Relaxed point defects in AgZnInS3 (Cm)

Each is one defect in a periodic cell, named by the atoms that it adds and removes. Nearby atoms may have rearranged, and its site needn't be the most stable one. Unless it was free, the lattice is the bulk crystal's, which may come from another functional.

One S vacancy (Ag8In8S23Zn8, charge +2), loosely relaxed in r2SCAN:
47
Lattice="-2.4946 -7.9194 5.1853 -2.4946 7.9194 5.1853 -10.8257 0 -5.2002" pbc="T T T"
S -9.55 0 -3.045
In -10.292 -2.007 -1.705
In -10.293 2.007 -1.705
Ag -13.283 -3.989 -0.05
Ag -0.14 -0.001 -0.054
Ag -13.285 3.986 -0.051
Ag -6.814 -2.465 0.308
Ag -6.813 2.454 0.304
S -9.145 -5.934 0.465
S -9.201 -1.974 0.517
S -9.202 1.974 0.517
S -9.145 5.934 0.469
S -2.591 -0.003 0.649
Zn -9.672 -3.966 1.689
Zn -9.617 -0.001 1.741
Zn -9.674 3.964 1.691
Zn -2.966 -2.055 1.779
Zn -2.968 2.046 1.782
S -11.979 -3.978 2.133
S -11.955 -0.001 2.12
S -11.98 3.978 2.133
S -5.297 -1.996 2.198
S -5.299 1.984 2.197
In -12.753 -1.98 3.404
In -12.755 1.98 3.401
In -6.058 -3.997 3.509
In -6.115 -0.005 3.5
In -6.058 3.986 3.506
S -8.485 -4.086 3.654
S -8.527 -0.002 3.739
S -8.484 4.08 3.655
S -1.868 -1.972 3.765
S -1.868 1.968 3.767
Ag -9.158 -2.076 5.063
Ag -9.153 2.072 5.065
Ag -2.544 -0.002 5.209
S -4.925 -4.014 5.689
S -4.999 -0.002 5.705
S -4.926 4.006 5.686
Zn -12.474 0.001 6.368
Zn -5.394 -2.044 6.823
Zn -5.394 2.038 6.825
S -7.763 -2.009 7.253
S -7.764 2 7.255
In -7.549 -0.005 8.629
S -4.352 -1.956 8.873
S -4.353 1.953 8.875

One S vacancy (Ag8In8S23Zn8, charge -2), relaxed in r2SCAN:
47
Lattice="-2.4946 -7.9194 5.1853 -2.4946 7.9194 5.1853 -10.8257 0 -5.2002" pbc="T T T"
S -9.716 -0.002 -3.097
Zn -7.305 0.016 -3.079
In -10.252 -1.967 -1.655
In -10.246 1.961 -1.652
In -3.977 -0.016 -1.334
Ag -6.495 -1.348 -0.978
Ag -6.501 1.356 -0.984
Ag -13.308 -0.001 -0.03
S -9.017 -1.976 0.509
S -9.019 1.979 0.513
S -9.174 -6.01 0.569
S -9.175 6.009 0.573
S -2.33 -0.004 0.696
Zn -9.557 -3.964 1.682
Zn -9.556 0 1.7
Zn -9.558 3.964 1.686
Zn -2.975 -1.936 1.798
Zn -2.972 1.931 1.799
S -5.357 -1.982 2.096
S -5.358 1.973 2.1
S -11.923 -3.986 2.182
S -11.911 -0.006 2.151
S -11.925 3.982 2.177
In -6.05 -3.998 3.429
In -6.086 -0.005 3.447
In -6.052 3.991 3.431
In -12.691 -1.986 3.508
In -12.691 1.981 3.502
S -8.5 -4.104 3.743
S -8.501 4.105 3.746
S -1.853 -2.064 3.816
S -8.511 -0.003 3.753
S -1.848 2.06 3.816
Ag -9.16 -2.062 5.222
Ag -9.154 2.059 5.218
Ag -2.547 -4.049 5.277
Ag -2.552 4.044 5.276
S -5.028 -3.994 5.713
S -4.985 -0.002 5.68
S -5.032 3.985 5.715
Zn -5.512 -1.991 6.88
Zn -5.515 1.982 6.883
S -7.798 -1.911 7.396
S -7.806 1.896 7.401
S -4.3 -2.025 8.844
S -4.301 2.018 8.845
Ag -4.985 -0.004 10.167

One S vacancy (Ag8In8S23Zn8, charge +1, atomic moments summing to 0.7 μB), relaxed in r2SCAN:
47
Lattice="-2.4946 -7.9194 5.1853 -2.4946 7.9194 5.1853 -10.8257 0 -5.2002" pbc="T T T"
Ag -10.844 -0.008 -5.116
S -9.503 -0.001 -2.942
In -10.315 -2.022 -1.669
In -10.316 2.02 -1.67
Ag -6.795 -2.48 0.338
Ag -6.794 2.475 0.336
S -9.169 -5.947 0.431
S -9.166 5.946 0.433
S -9.193 -1.99 0.535
S -9.193 1.99 0.533
S -2.597 -0.002 0.68
Zn -9.661 -3.997 1.687
Zn -9.616 0 1.739
Zn -9.664 3.997 1.687
Zn -2.967 -1.99 1.785
Zn -2.966 1.985 1.785
S -11.971 -4.01 2.122
S -11.955 -0.002 2.089
S -11.975 4.008 2.121
S -5.303 -1.988 2.235
S -5.302 1.984 2.234
In -12.757 -1.993 3.36
In -12.763 1.991 3.359
In -6.053 -4.028 3.493
In -6.121 -0.002 3.515
In -6.055 4.024 3.491
S -8.49 -4.107 3.646
S -8.491 4.106 3.645
S -8.541 -0.001 3.736
S -1.885 -2.019 3.8
S -1.887 2.007 3.801
Ag -9.172 -2.091 5.043
Ag -9.179 2.089 5.038
Ag -2.488 -4.067 5.153
Ag -2.58 -0.007 5.174
Ag -2.493 4.054 5.153
S -4.944 -4.042 5.694
S -5.025 -0.004 5.719
S -4.947 4.037 5.692
Zn -12.487 -0.001 6.354
Zn -5.47 -2.083 6.82
Zn -5.472 2.077 6.814
S -7.816 -2.064 7.192
S -7.819 2.065 7.184
In -7.172 0.003 8.568
S -4.337 -1.943 8.845
S -4.344 1.928 8.842

One S vacancy (Ag8In8S23Zn8, charge -1, atomic moments summing to 0.6 μB), relaxed in r2SCAN:
47
Lattice="-2.4946 -7.9194 5.1853 -2.4946 7.9194 5.1853 -10.8257 0 -5.2002" pbc="T T T"
Zn -7.2 0.005 -3.181
S -9.595 0 -3.057
In -10.248 -1.992 -1.68
In -10.245 1.992 -1.678
In -4.006 -0.009 -1.466
Ag -6.48 -1.359 -0.902
Ag -6.485 1.357 -0.91
S -8.973 -1.96 0.467
S -8.972 1.959 0.469
S -9.155 -5.988 0.583
S -2.473 -0.006 0.606
S -9.153 5.992 0.587
Zn -9.535 -3.924 1.691
Zn -9.535 -0.001 1.687
Zn -9.538 3.925 1.69
Zn -2.999 -1.967 1.766
Zn -2.994 1.955 1.768
S -5.375 -1.982 2.089
S -5.37 1.975 2.085
S -11.91 -3.94 2.178
S -11.905 -0.002 2.153
S -11.912 3.94 2.175
In -6.066 -3.977 3.449
In -6.067 3.965 3.447
In -12.712 -1.962 3.519
In -6.081 0 3.456
In -12.714 1.962 3.516
S -8.508 -0.001 3.748
S -8.511 -4.1 3.759
S -1.847 -2.03 3.77
S -1.843 2.026 3.772
S -8.512 4.097 3.757
Ag -9.143 -2.042 5.208
Ag -2.497 -0.001 5.185
Ag -9.141 2.038 5.209
Ag -2.543 -4 5.264
Ag -2.55 3.995 5.264
S -5.032 -3.961 5.721
S -4.993 -0.005 5.698
S -5.036 3.949 5.721
Zn -5.512 -1.972 6.919
Zn -5.515 1.96 6.921
S -7.835 -1.906 7.423
S -7.839 1.892 7.425
S -4.319 -2.009 8.898
S -4.32 2.004 8.898
Ag -5.046 -0.002 10.259

One Zn vacancy (Ag8In8S24Zn7, charge -2), relaxed in r2SCAN:
47
Lattice="-2.4946 -7.9194 5.1853 -2.4946 7.9194 5.1853 -10.8257 0 -5.2002" pbc="T T T"
Ag -10.753 0.011 -5.106
S -9.347 0.004 -3.013
In -10.217 -1.907 -1.763
In -10.215 1.918 -1.763
In -3.713 0.002 -1.662
S -6.073 0.001 -1.638
Ag -6.643 -1.861 -0.083
Ag -6.645 1.866 -0.09
Ag -13.304 0.002 -0.021
S -9.182 -5.945 0.541
S -9.149 -1.961 0.496
S -2.453 0.004 0.51
S -9.152 1.969 0.499
S -9.185 5.954 0.539
Zn -9.582 -3.985 1.636
Zn -9.595 3.995 1.633
Zn -2.942 -1.958 1.72
Zn -9.634 0.003 1.696
Zn -2.944 1.963 1.724
S -11.958 -3.965 2.129
S -5.3 -1.985 2.139
S -5.303 1.99 2.137
S -11.963 3.975 2.129
S -11.971 0.005 2.165
In -6.113 0.003 3.45
In -6.109 -3.978 3.454
In -12.687 -2.014 3.539
In -12.686 2.022 3.541
In -6.113 3.984 3.451
S -8.516 -3.936 3.702
S -1.831 -2.002 3.723
S -8.518 0.005 3.719
S -1.831 2.007 3.725
S -8.519 3.945 3.698
Ag -2.504 -4.006 5.175
Ag -9.257 -1.988 5.197
Ag -9.252 2.006 5.202
Ag -2.505 4.015 5.171
S -5 -3.966 5.688
S -4.987 0.002 5.667
S -5.001 3.97 5.685
Zn -5.452 -1.975 6.902
Zn -5.452 1.979 6.899
S -7.787 -1.956 7.343
S -7.786 1.961 7.345
S -4.316 -1.944 8.88
S -4.316 1.957 8.876

One Zn vacancy (Ag8In8S24Zn7, charge -1, atomic moments summing to 0.8 μB), relaxed in r2SCAN:
47
Lattice="-2.4946 -7.9194 5.1853 -2.4946 7.9194 5.1853 -10.8257 0 -5.2002" pbc="T T T"
Ag -10.758 0.005 -5.095
S -9.347 0.01 -3.003
In -10.228 -1.902 -1.761
In -10.23 1.921 -1.758
S -6.048 0.002 -1.675
In -3.641 0 -1.676
Ag -6.644 -1.833 -0.142
Ag -6.644 1.837 -0.144
Ag -13.297 0.006 -0.014
S -9.159 -5.924 0.542
S -9.135 -1.955 0.506
S -2.466 0 0.524
S -9.136 1.965 0.508
S -9.158 5.937 0.544
Zn -9.621 -3.974 1.633
Zn -9.62 3.985 1.632
Zn -2.949 -1.969 1.734
Zn -9.65 0.003 1.706
Zn -2.948 1.967 1.735
S -11.973 -3.959 2.141
S -5.324 -1.984 2.13
S -5.323 1.985 2.13
S -11.971 3.977 2.14
S -11.974 0.008 2.179
In -6.085 -3.981 3.464
In -12.7 -2.004 3.548
In -6.088 0.001 3.475
In -12.7 2.022 3.547
In -6.083 3.983 3.463
S -8.522 -3.994 3.706
S -1.839 -1.998 3.735
S -8.51 0.004 3.725
S -1.841 2.01 3.736
S -8.521 4.001 3.706
Ag -9.248 -2.007 5.128
Ag -9.249 2.019 5.128
Ag -2.506 -4.001 5.177
Ag -2.508 4.017 5.177
S -5.001 -3.965 5.698
S -4.977 0 5.687
S -5.001 3.963 5.699
Zn -5.445 -1.977 6.914
Zn -5.446 1.973 6.915
S -7.797 -1.965 7.323
S -7.799 1.965 7.324
S -4.325 -1.942 8.898
S -4.325 1.954 8.899

One In vacancy (Ag8In7S24Zn8, charge -3), relaxed in r2SCAN:
47
Lattice="-2.4946 -7.9194 5.1853 -2.4946 7.9194 5.1853 -10.8257 0 -5.2002" pbc="T T T"
Zn -7.074 -0.007 -3.301
S -9.496 -0.003 -3.083
In -10.261 -1.965 -1.721
In -10.259 1.96 -1.722
S -5.769 0 -1.538
Ag -6.619 -1.803 -0.094
Ag -6.614 1.806 -0.094
Ag -0.219 0.002 -0.027
S -2.638 -0.002 0.41
S -9.147 -5.955 0.495
S -9.136 -1.991 0.492
S -9.135 1.987 0.491
S -9.142 5.951 0.495
Zn -9.566 -3.989 1.721
Zn -2.952 -1.849 1.661
Zn -9.581 -0.002 1.696
Zn -2.949 1.845 1.662
Zn -9.566 3.983 1.719
S -11.943 -3.974 2.141
S -11.942 -0.002 2.139
S -11.944 3.97 2.139
S -5.319 -2.014 2.178
S -5.318 2.011 2.178
In -6.045 -4.121 3.414
In -6.044 4.12 3.413
In -12.752 -1.99 3.479
In -6.081 -0.001 3.45
In -12.752 1.986 3.478
S -8.487 -3.946 3.723
S -1.85 -2.021 3.727
S -8.514 0.002 3.708
S -1.848 2.016 3.727
S -8.486 3.947 3.721
Ag -2.528 -4.043 5.165
Ag -2.518 -0.003 5.152
Ag -2.527 4.038 5.162
Ag -9.081 -1.992 5.286
Ag -9.092 1.998 5.284
S -4.994 -4 5.693
S -4.99 -0.001 5.679
S -4.994 3.998 5.693
Zn -5.59 -2.031 6.856
Zn -5.59 2.03 6.855
S -7.79 -1.844 7.405
S -7.791 1.847 7.4
S -4.336 -1.939 8.845
S -4.337 1.936 8.845

One In vacancy (Ag8In7S24Zn8, charge -2, atomic moments summing to 0.7 μB), relaxed in r2SCAN:
47
Lattice="-2.4946 -7.9194 5.1853 -2.4946 7.9194 5.1853 -10.8257 0 -5.2002" pbc="T T T"
Zn -7.092 0.006 -3.384
S -9.489 0.001 -3.063
In -10.269 -1.968 -1.711
In -10.268 1.971 -1.712
S -5.757 -0.013 -1.584
Ag -6.606 -1.775 -0.121
Ag -6.609 1.757 -0.137
Ag -0.214 0.002 -0.022
S -2.639 -0.007 0.417
S -9.124 -5.948 0.486
S -9.123 -1.984 0.513
S -9.12 1.993 0.512
S -9.125 5.957 0.486
Zn -9.588 -3.995 1.716
Zn -2.943 -1.855 1.671
Zn -9.6 0.005 1.719
Zn -2.939 1.839 1.671
Zn -9.591 4.004 1.711
S -11.949 -3.967 2.149
S -11.95 0.002 2.137
S -11.95 3.97 2.15
S -5.335 -2.008 2.181
S -5.334 1.998 2.172
In -6.007 -4.126 3.428
In -6.003 4.116 3.42
In -12.769 -1.979 3.473
In -6.077 -0.001 3.486
In -12.77 1.983 3.473
S -8.488 -4.052 3.731
S -1.852 -2.024 3.738
S -8.519 0.003 3.727
S -1.851 2.017 3.739
S -8.486 4.053 3.725
Ag -2.533 -4.04 5.175
Ag -9.055 -2.036 5.232
Ag -2.518 -0.003 5.152
Ag -9.054 2.044 5.23
Ag -2.533 4.034 5.174
S -4.998 -4 5.71
S -4.985 -0.002 5.698
S -5 3.99 5.706
Zn -5.585 -2.024 6.871
Zn -5.591 2.018 6.871
S -7.805 -1.854 7.378
S -7.812 1.846 7.38
S -4.348 -1.942 8.863
S -4.349 1.938 8.861

One interstitial S atom (Ag8In8S25Zn8, charge -2), loosely relaxed in r2SCAN:
49
Lattice="-2.4946 -7.9194 5.1853 -2.4946 7.9194 5.1853 -10.8257 0 -5.2002" pbc="T T T"
S -9.083 -0.035 -2.023
In -10.281 -2.073 -1.598
S -5.902 -0.038 -1.559
In -10.291 1.998 -1.59
Ag -6.783 -1.836 0.014
Ag -13.293 -0.049 0.02
Ag -6.794 1.778 0
Ag -13.27 -3.983 0.136
Ag -13.248 3.913 0.133
S -2.504 -0.047 0.547
S -8.923 -5.779 0.571
S -8.905 5.691 0.566
S -9.202 -2.097 0.677
S -9.207 2.017 0.682
Zn -2.937 -2.057 1.709
Zn -9.68 -0.043 1.677
Zn -2.943 1.962 1.71
Zn -9.675 -4.027 1.86
Zn -9.675 3.953 1.861
S -5.297 -2.04 2.115
S -5.302 1.948 2.109
S -11.973 -0.04 2.155
S -12.012 -3.94 2.295
S -12.01 3.858 2.299
In -6.101 -4.076 3.35
In -6.084 -0.045 3.413
In -6.1 3.977 3.356
S -1.887 -2.029 3.737
In -12.889 -1.849 3.739
S -8.485 -0.028 3.665
In -12.9 1.757 3.743
S -1.896 1.941 3.74
S -8.466 -4.132 3.806
S -8.465 4.062 3.807
Ag -9.044 -2.043 5.029
Ag -9.063 1.988 5.04
S -13.804 -0.054 5.263
S -4.995 -4.079 5.559
S -4.988 -0.045 5.617
S -4.984 3.987 5.559
Zn -5.495 -2.102 6.679
Zn -12.053 -0.043 6.747
Zn -5.482 2.01 6.685
S -7.786 -1.992 7.233
S -7.78 1.897 7.228
In -8.496 -0.047 8.64
S -4.513 -2.302 8.668
S -4.52 2.21 8.684
Ag -5.352 -0.054 9.648

One interstitial S atom (Ag8In8S25Zn8, charge -1, atomic moments summing to 0.7 μB), loosely relaxed in r2SCAN:
49
Lattice="-2.4946 -7.9194 5.1853 -2.4946 7.9194 5.1853 -10.8257 0 -5.2002" pbc="T T T"
S -9.079 -0.04 -2.141
In -10.274 -2.077 -1.61
In -10.273 1.999 -1.61
S -5.924 -0.043 -1.511
Ag -6.766 -1.888 0.021
Ag -13.301 -0.043 -0.003
Ag -6.767 1.809 0.014
Ag -13.287 -3.914 0.126
Ag -13.292 3.829 0.13
S -2.471 -0.041 0.513
S -8.974 -5.849 0.595
S -9.19 -2.101 0.648
S -8.978 5.768 0.593
S -9.191 2.012 0.65
Zn -2.94 -2.045 1.69
Zn -9.66 -0.047 1.677
Zn -2.939 1.963 1.694
Zn -9.662 -4.024 1.855
Zn -9.66 3.939 1.851
S -5.287 -2.025 2.128
S -11.962 -0.039 2.129
S -5.288 1.937 2.123
S -12.001 -3.941 2.276
S -11.998 3.863 2.275
In -6.1 -4.044 3.38
In -6.08 -0.043 3.438
In -6.099 3.953 3.379
In -6.039 7.874 3.451
S -1.873 -2.011 3.713
In -12.851 -1.877 3.668
S -8.49 -0.038 3.671
In -12.848 1.803 3.668
S -1.873 1.928 3.716
S -8.477 -4.098 3.807
S -8.476 4.02 3.804
Ag -9.101 -2.034 5.067
Ag -9.097 1.96 5.069
S -13.839 -0.034 5.154
S -4.991 -4.05 5.589
S -4.996 3.963 5.592
S -4.982 -0.047 5.655
Zn -5.501 -2.084 6.728
Zn -5.501 1.99 6.729
Zn -12.061 -0.043 6.808
S -7.8 -2 7.259
S -7.8 1.91 7.261
S -4.496 -2.322 8.73
S -4.499 2.234 8.73
Ag -5.294 -0.046 9.634

One interstitial Ag atom (Ag9In8S24Zn8, charge +1), relaxed in r2SCAN:
49
Lattice="-2.4946 -7.9194 5.1853 -2.4946 7.9194 5.1853 -10.8257 0 -5.2002" pbc="T T T"
S -9.452 0.002 -3.122
In -10.257 -1.98 -1.847
In -10.302 1.944 -1.792
S -5.949 0.346 -1.637
Ag -6.737 2.101 0.089
S -9.192 -5.883 0.407
S -9.191 1.92 0.415
S -9.386 -1.984 0.487
S -2.473 -0.003 0.452
S -9.165 5.937 0.453
Ag -7.069 -2.02 0.92
Zn -2.874 -1.984 1.617
Zn -9.646 3.895 1.565
Zn -9.695 -4.002 1.706
Zn -9.688 0.031 1.706
Zn -2.924 1.945 1.694
S -12.011 -3.979 2.12
S -12.008 0.01 2.117
S -5.259 1.92 2.109
S -11.949 3.954 2.067
S -5.174 -1.987 2.336
In -12.778 -1.982 3.417
In -12.8 2.005 3.387
In -5.991 3.913 3.403
In -6.096 -4.009 3.533
In -6.099 0.035 3.529
S -1.832 -1.984 3.644
S -8.448 3.633 3.557
Ag -8.571 5.95 3.599
S -8.525 -3.96 3.68
S -8.527 0 3.684
S -1.872 1.924 3.708
Ag -9.18 -1.982 5.13
Ag -2.485 3.938 5.111
Ag -2.525 -3.904 5.154
Ag -2.529 -0.062 5.152
Ag -9.229 1.87 5.272
S -4.963 3.955 5.637
S -4.978 -3.983 5.723
S -4.979 0.012 5.718
Zn -12.133 0.061 6.744
Zn -5.444 -1.983 6.876
Zn -5.415 2.006 6.873
S -7.788 -1.985 7.277
S -7.748 2.032 7.293
In -8.485 0.036 8.587
S -4.358 -1.983 8.88
S -4.369 2.029 8.89
Ag -4.987 0.016 10.293

One interstitial Zn atom (Ag8In8S24Zn9, charge +2), loosely relaxed in r2SCAN:
49
Lattice="-2.4946 -7.9194 5.1853 -2.4946 7.9194 5.1853 -10.8257 0 -5.2002" pbc="T T T"
S -9.419 -0.078 -3.065
In -10.243 -2.018 -1.691
In -3.62 0.005 -1.719
In -10.041 1.832 -1.645
S -12.561 1.98 -1.581
S -6.017 -0.005 -1.428
Ag -13.334 -7.828 0.04
Ag -6.683 -1.989 0.011
Ag -13.331 -0.094 0.041
Ag -6.636 1.98 -0.005
Ag -13.338 3.965 0.06
S -9.154 -5.948 0.525
S -9.154 -1.977 0.525
S -2.466 -0.074 0.48
S -9.088 1.977 0.577
S -9.086 5.938 0.579
Zn -3.065 1.81 1.646
Zn -9.523 -3.963 1.673
Zn -2.949 -2.015 1.728
Zn -9.558 -0.007 1.744
Zn -9.593 3.957 1.755
S -5.282 -1.968 2.149
S -11.911 0.073 2.121
S -11.935 3.956 2.147
S -12.02 -3.962 2.21
S -5.313 1.976 2.166
In -6.13 -3.96 3.35
In -12.533 -1.837 3.542
In -6.113 -0.005 3.465
In -12.738 2.011 3.495
In -6.092 3.96 3.496
S -15.053 -1.981 3.603
S -8.525 -3.96 3.723
S -1.841 -1.967 3.736
S -8.51 0.004 3.757
S -8.499 3.959 3.75
Ag -2.552 -3.961 5.162
Ag -9.128 -1.979 5.182
Ag -9.176 1.988 5.197
S -5.091 -3.96 5.703
S -4.959 0.073 5.665
S -4.962 3.959 5.7
Zn -5.558 -1.816 6.826
Zn -12.055 0.002 6.929
Zn -5.443 2.012 6.913
S -7.777 1.967 7.335
S -7.806 -1.976 7.353
Zn -3.762 -3.961 7.721
S -4.336 1.964 8.922

One interstitial In atom (Ag8In9S24Zn8, charge +3), relaxed in r2SCAN:
49
Lattice="-2.4946 -7.9194 5.1853 -2.4946 7.9194 5.1853 -10.8257 0 -5.2002" pbc="T T T"
Ag -10.808 -0.017 -5.136
S -9.319 0.064 -3.147
In -10.085 -1.893 -1.826
In -10.045 1.948 -1.706
S -5.942 0.077 -1.554
S -12.575 1.959 -1.546
Ag -6.567 -1.921 -0.166
In -13.205 3.959 -0.235
Ag -6.569 2.048 -0.087
Ag -13.298 0.031 0.051
S -2.426 0.098 0.343
S -9.021 -1.998 0.365
S -9.023 1.951 0.499
S -9.032 5.962 0.494
Ag -13.624 -3.976 0.869
Zn -2.893 -1.832 1.511
Zn -9.379 -3.966 1.555
Zn -9.456 -0.064 1.623
Zn -2.981 1.971 1.602
Zn -9.447 3.958 1.61
S -5.171 -1.992 1.966
S -11.81 -0.068 2.039
S -11.897 3.958 1.969
S -5.253 1.95 2.084
S -11.707 -3.966 2.241
In -5.982 -3.955 3.266
In -6.042 -0.074 3.321
In -6.081 3.964 3.277
In -12.576 1.889 3.36
Ag -1.891 -3.956 3.532
In -12.543 -1.957 3.469
S -1.702 -1.642 3.491
S -8.375 -3.964 3.589
S -15.071 -1.954 3.646
S -8.429 -0.088 3.637
S -8.459 3.959 3.657
Ag -9.043 1.914 5.017
Ag -9.079 -2.062 5.094
S -4.915 -0.091 5.535
S -11.505 1.992 5.546
S -4.831 3.963 5.53
S -5.104 -3.953 5.619
Zn -5.388 1.842 6.695
Zn -5.475 -1.961 6.801
Zn -11.957 0.06 6.8
S -7.665 1.999 7.157
S -7.751 -1.946 7.264
In -8.545 0.078 8.501
S -4.194 1.65 8.677

One interstitial In atom (Ag8In9S24Zn8, charge +1), loosely relaxed in r2SCAN:
49
Lattice="-2.4946 -7.9194 5.1853 -2.4946 7.9194 5.1853 -10.8257 0 -5.2002" pbc="T T T"
S -9.416 0.029 -3.07
In -10.108 -1.963 -1.779
In -10.181 1.911 -1.627
S -6.026 -0.035 -1.489
Ag -6.637 1.976 -0.091
Ag -6.699 -1.968 0.036
Ag -0.035 0.012 0.049
Ag -13.469 -4.775 0.316
S -2.513 0.025 0.448
S -9.185 -1.974 0.509
Ag -13.523 0.908 0.47
S -9.17 5.943 0.474
S -9.09 -5.903 0.566
S -9.081 1.962 0.552
Zn -2.98 -1.963 1.537
Zn -9.596 -3.951 1.739
Zn -9.578 0.007 1.724
Zn -3.033 1.925 1.696
Zn -9.574 3.965 1.686
S -5.331 1.962 2.114
S -11.892 3.951 2.101
S -11.92 -4.036 2.234
S -5.268 -1.976 2.16
S -11.886 0.117 2.281
S -1.678 -2.267 3.373
In -6.111 0.005 3.44
In -6.128 3.947 3.413
In -6.116 -3.947 3.454
In -12.817 -1.962 3.463
S -1.793 1.913 3.632
In -12.683 2.107 3.571
S -8.512 -3.908 3.739
S -8.506 -0.022 3.73
S -8.524 4.004 3.706
Ag -9.136 1.994 5.116
Ag -9.214 -1.959 5.197
Ag -2.507 3.824 5.191
In -2.736 -1.91 5.624
S -5 3.947 5.603
S -5.059 -3.993 5.712
S -5.109 0.064 5.716
Zn -12.075 -0.002 6.862
Zn -5.526 2.088 6.89
Zn -5.496 -1.976 7.01
S -7.815 -1.977 7.314
S -7.827 2.011 7.324
In -8.613 0.012 8.609
S -4.283 1.858 8.813
S -4.409 -2.023 9.015

One interstitial In atom (Ag8In9S24Zn8, charge +2, atomic moments summing to 0.7 μB), relaxed in r2SCAN:
49
Lattice="-2.4946 -7.9194 5.1853 -2.4946 7.9194 5.1853 -10.8257 0 -5.2002" pbc="T T T"
S -9.312 0.028 -3.162
In -10.059 -1.916 -1.805
In -10.055 1.934 -1.75
S -12.528 1.919 -1.64
S -5.951 0.038 -1.538
Ag -6.567 -1.969 -0.147
Ag -6.571 2.04 -0.106
Ag -13.29 0.098 0.016
Ag -13.288 7.824 0.018
S -2.417 0.056 0.34
S -9.022 -1.971 0.405
S -9.022 1.96 0.462
Ag -13.621 -3.968 0.854
Zn -2.919 -1.857 1.536
Zn -9.387 -3.962 1.553
Zn -9.471 -0.023 1.628
Zn -2.951 1.942 1.588
Zn -9.46 3.96 1.59
S -5.203 -1.962 2.008
S -11.809 -0.029 2.022
S -5.239 1.966 2.066
S -11.809 3.96 2.107
S -11.701 -3.961 2.229
In -5.982 -3.958 3.271
In -6.059 -0.026 3.331
In -6.066 3.961 3.307
In -12.551 -1.936 3.432
In -12.552 1.915 3.38
Ag -1.826 -3.959 3.544
S -15.023 -1.919 3.546
S -1.689 -1.647 3.501
S -8.375 -3.963 3.586
S -8.446 -0.044 3.647
S -8.449 3.957 3.62
Ag -9.055 1.962 5.038
In -2.425 3.96 4.995
Ag -9.069 -2.051 5.077
S -4.913 -0.051 5.526
S -5.106 -3.957 5.61
S -11.518 -1.962 5.645
S -11.513 1.968 5.59
S -5.046 3.963 5.6
Zn -5.41 1.865 6.721
Zn -5.448 -1.938 6.775
Zn -11.964 0.021 6.813
S -7.736 -1.963 7.249
S -7.694 1.966 7.194
In -8.553 0.03 8.515
S -4.181 1.648 8.686

S in place of one Ag atom (Ag7In8S25Zn8, charge +1), loosely relaxed in r2SCAN:
48
Lattice="-2.4946 -7.9194 5.1853 -2.4946 7.9194 5.1853 -10.8257 0 -5.2002" pbc="T T T"
Zn -7.182 0.003 -3.368
S -9.498 0.002 -2.943
In -10.258 -1.948 -1.648
In -3.54 -0.001 -1.573
In -10.26 1.951 -1.645
S -5.973 0.004 -1.435
Ag -6.696 -1.935 0.008
Ag -6.696 1.948 0.01
S -9.157 -5.959 0.573
S -9.154 -1.998 0.56
S -9.153 2.001 0.562
S -9.157 5.96 0.576
S -2.537 0.001 0.674
Zn -9.62 -3.962 1.749
Zn -9.585 0.001 1.717
Zn -3.008 -1.974 1.785
Zn -3.011 1.972 1.791
Zn -9.621 3.964 1.75
S -11.948 0.002 2.091
S -11.985 4.002 2.146
S -11.983 -3.998 2.153
S -5.335 -2.02 2.171
S -5.339 2.014 2.173
In -6.136 -0.004 3.409
In -6.131 -3.986 3.487
In -12.518 -1.976 3.486
In -12.52 1.983 3.481
In -6.133 3.981 3.488
S -8.537 0 3.745
S -8.54 -3.971 3.761
S -1.865 -2.108 3.788
S -1.867 2.107 3.792
S -8.542 3.976 3.763
Ag -2.5 -4.123 5.142
Ag -2.476 -0.002 5.061
Ag -2.491 4.146 5.121
Ag -9.171 -1.979 5.212
Ag -9.169 1.981 5.21
S -4.98 -0.002 5.611
S -4.982 -4.008 5.7
S -4.977 4.006 5.697
Zn -5.557 -1.987 6.696
Zn -5.555 1.986 6.695
S -7.799 -1.956 7.378
S -7.799 1.953 7.376
S -4.247 -1.853 8.69
S -4.25 1.86 8.687
S -4.818 0.006 9.512

S in place of one Zn atom (Ag8In8S25Zn7, charge +2), loosely relaxed in r2SCAN:
48
Lattice="-2.4946 -7.9194 5.1853 -2.4946 7.9194 5.1853 -10.8257 0 -5.2002" pbc="T T T"
S -9.581 0.043 -3.035
In -10.304 -1.99 -1.708
In -10.303 2.065 -1.689
S -6.064 -0.105 -1.596
Ag -6.729 -2.078 0.012
Ag -0.048 -0.003 0.014
Ag -6.721 2.034 -0.029
S -9.077 -5.721 0.423
S -9.169 -1.912 0.497
S -2.531 -0.015 0.522
S -9.161 1.952 0.509
S -9.019 5.792 0.495
Zn -9.655 -3.875 1.695
Zn -2.979 -2.03 1.719
Zn -9.648 0.012 1.747
Zn -2.976 2.006 1.713
Zn -9.645 3.876 1.756
S -9.5 7.791 1.847
S -5.321 -1.978 2.124
S -5.321 1.942 2.097
S -11.966 3.997 2.108
S -11.976 -3.902 2.169
S -11.973 0.038 2.169
In -6.062 -3.955 3.482
In -12.78 -1.92 3.475
In -6.084 -0.01 3.488
In -12.774 2.034 3.458
In -6.04 3.921 3.461
S -8.492 -4.024 3.674
S -1.885 -1.973 3.724
S -8.506 0.011 3.73
S -1.885 1.968 3.724
S -8.464 4 3.704
Ag -9.099 -2.035 5.091
Ag -9.162 2.023 5.112
Ag -2.495 -3.959 5.188
Ag -2.503 -0.002 5.202
Ag -2.528 3.951 5.159
S -4.973 -3.965 5.694
S -4.977 -0.003 5.696
S -4.986 3.943 5.688
Zn -5.408 -1.983 6.874
Zn -5.418 1.969 6.89
S -7.775 -2.021 7.289
S -7.792 1.997 7.293
In -8.327 -0.014 8.592
S -4.368 -1.972 8.919
S -4.361 1.977 8.92
